Relaxed point defects in Bi2Sb2Te3 (R-3m)

Each is one defect in a periodic cell, named by the atoms that it adds and removes. Nearby atoms may have rearranged, and its site needn't be the most stable one. Unless it was free, the lattice is the bulk crystal's, which may come from another functional.

One Te vacancy (Bi18Sb18Te26), relaxed in r2SCAN+rVV10:
62
Lattice="6.5581 11.3589 0 -19.6742 -11.3589 0 -2.186 1.2621 14.1193" pbc="T T T"
Te -6.613 -3.754 0.02
Te -4.369 -0.005 0.003
Te -2.181 3.786 0.003
Te -17.485 -7.652 0.07
Te -15.231 -3.75 0.07
Sb -13.135 -2.555 1.843
Sb -10.913 1.294 1.843
Sb -6.562 1.243 1.922
Sb -2.185 1.261 1.939
Sb -4.357 5.061 1.922
Sb -15.29 -6.317 1.964
Sb -8.997 -2.378 2.03
Sb -0.044 5.096 1.958
Sb 2.123 8.849 1.958
Te -13.104 -5.044 3.569
Te -6.637 -1.283 3.569
Te -8.742 2.512 3.569
Te -4.359 2.517 3.581
Te 0.029 2.535 3.556
Te 2.183 6.312 3.608
Te -2.207 6.39 3.569
Te 4.377 10.067 3.556
Bi -17.457 -7.589 6.239
Bi -15.272 -3.805 6.239
Bi -10.926 -3.766 6.217
Bi -13.02 -0.056 6.17
Bi -8.759 -0.013 6.217
Bi -4.344 -0.033 6.17
Bi -6.535 3.773 6.226
Bi -2.143 3.779 6.17
Bi 0.02 7.561 6.216
Bi -2.121 1.225 7.812
Bi -15.271 -6.328 7.925
Bi -13.097 -2.53 7.929
Bi -8.725 -2.535 7.903
Bi -10.916 1.248 7.929
Bi -6.53 1.22 7.868
Bi -4.321 5.045 7.868
Bi 0.017 5.034 7.895
Bi 2.207 8.827 7.895
Te -19.673 -8.817 10.525
Te -13.101 -5.068 10.517
Te -15.317 -1.272 10.525
Te -10.92 -1.268 10.529
Te -8.72 2.521 10.517
Te -4.352 2.513 10.509
Te -17.49 -5.047 10.574
Te -6.579 -1.274 10.567
Te -2.186 6.334 10.567
Sb -17.474 -7.55 12.168
Sb -15.315 -3.81 12.168
Sb -10.972 -3.785 12.209
Sb -13.113 -0.002 12.178
Sb -8.766 0.035 12.209
Sb -4.362 0.026 12.183
Sb -6.565 3.79 12.214
Sb -2.204 3.764 12.183
Sb -0.158 7.664 12.316
Te -13.108 -2.517 14.114
Te -15.297 1.259 14.092
Te -10.932 1.252 14.114
Te -8.73 5.04 14.116
